Relaxed crystal structures

AgCdInSe3 (C2221), relaxed in r2SCAN+rVV10:
{"group": "C222_1", "cell": {"a": 17.872, "b": 6.153, "c": 6.087}, "sites": [["Ag", "4a", 0.4158, 0, 0], ["Cd", "4a", 0.7536, 0, 0], ["In", "4a", 0.0816, 0, 0], ["Se", "4b", 0, 0.7523, 0.25], ["Se", "8c", 0.8349, 0.2499, 0.2591]]}
